Relaxed structures: PAt3

Biaxial strain was applied to PAt3 in the (0001) plane. Positive strain is tensile. The atoms and the rest of the lattice relaxed, so that the only stress is the imposed one.

PAt3 (R-3), -0.75% biaxial strain in the (0001) plane, relaxed in rev-vdW-DF2 (VASP):
{"group": "R-3", "cell": {"a": 7.123, "c": 20.297}, "sites": [["At", "18f", 0.0027, 0.3421, 0.4158], ["P", "6c", 0, 0, 0.1776]]}

PAt3 (R-3), -0.75% biaxial strain in the (0001) plane, relaxed in r2SCAN+D3(BJ) (VASP):
{"group": "R-3", "cell": {"a": 7.197, "c": 21.744}, "sites": [["At", "18f", 0.0043, 0.6768, 0.7479], ["P", "6c", 0, 0, 0.1989]]}

PAt3 (R-3), -0.75% biaxial strain in the (0001) plane, relaxed in HSE06+D3(BJ) (VASP):
{"group": "R-3", "cell": {"a": 6.979, "c": 20.685}, "sites": [["At", "18f", 0.0004, 0.6706, 0.2527], ["P", "6c", 0, 0, 0.1951]]}

PAt3 (R-3), +0.75% biaxial strain in the (0001) plane, relaxed in r2SCAN+D3(BJ) (VASP):
{"group": "R-3", "cell": {"a": 7.306, "c": 21.535}, "sites": [["At", "18f", 0.0062, 0.3241, 0.7477], ["P", "6c", 0, 0, 0.1986]]}

PAt3 (R-3), +0.75% biaxial strain in the (0001) plane, relaxed in HSE06+D3(BJ) (VASP):
{"group": "R-3", "cell": {"a": 7.085, "c": 20.498}, "sites": [["At", "18f", 0.0007, 0.6748, 0.7473], ["P", "6c", 0, 0, 0.1947]]}

PAt3 (R-3), +1.5% biaxial strain in the (0001) plane, relaxed in r2SCAN+D3(BJ) (VASP):
{"group": "R-3", "cell": {"a": 7.36, "c": 21.438}, "sites": [["At", "18f", 0.0072, 0.6849, 0.7476], ["P", "6c", 0, 0, 0.1985]]}

PAt3 (R-3), +1.5% biaxial strain in the (0001) plane, relaxed in HSE06+D3(BJ) (VASP):
{"group": "R-3", "cell": {"a": 7.137, "c": 20.406}, "sites": [["At", "18f", 0.0014, 0.6773, 0.7472], ["P", "6c", 0, 0, 0.1946]]}

PAt3 (R-3), +1.5% biaxial strain in the (0001) plane, other dimensions held, relaxed in rev-vdW-DF2 (VASP):
{"group": "R-3", "cell": {"a": 7.284, "c": 20.193}, "sites": [["At", "18f", 0.0064, 0.658, 0.4155], ["P", "6c", 0, 0, 0.181]]}

PAt3 (R-3), +1.5% biaxial strain in the (0001) plane, other dimensions held, relaxed in r2SCAN+D3(BJ) (VASP):
{"group": "R-3", "cell": {"a": 7.36, "c": 21.635}, "sites": [["At", "18f", 0.0076, 0.685, 0.7479], ["P", "6c", 0, 0, 0.1989]]}

PAt3 (R-3), +1.5% biaxial strain in the (0001) plane, other dimensions held, relaxed in HSE06+D3(BJ) (VASP):
{"group": "R-3", "cell": {"a": 7.137, "c": 20.537}, "sites": [["At", "18f", 0.0016, 0.6774, 0.7476], ["P", "6c", 0, 0, 0.1948]]}
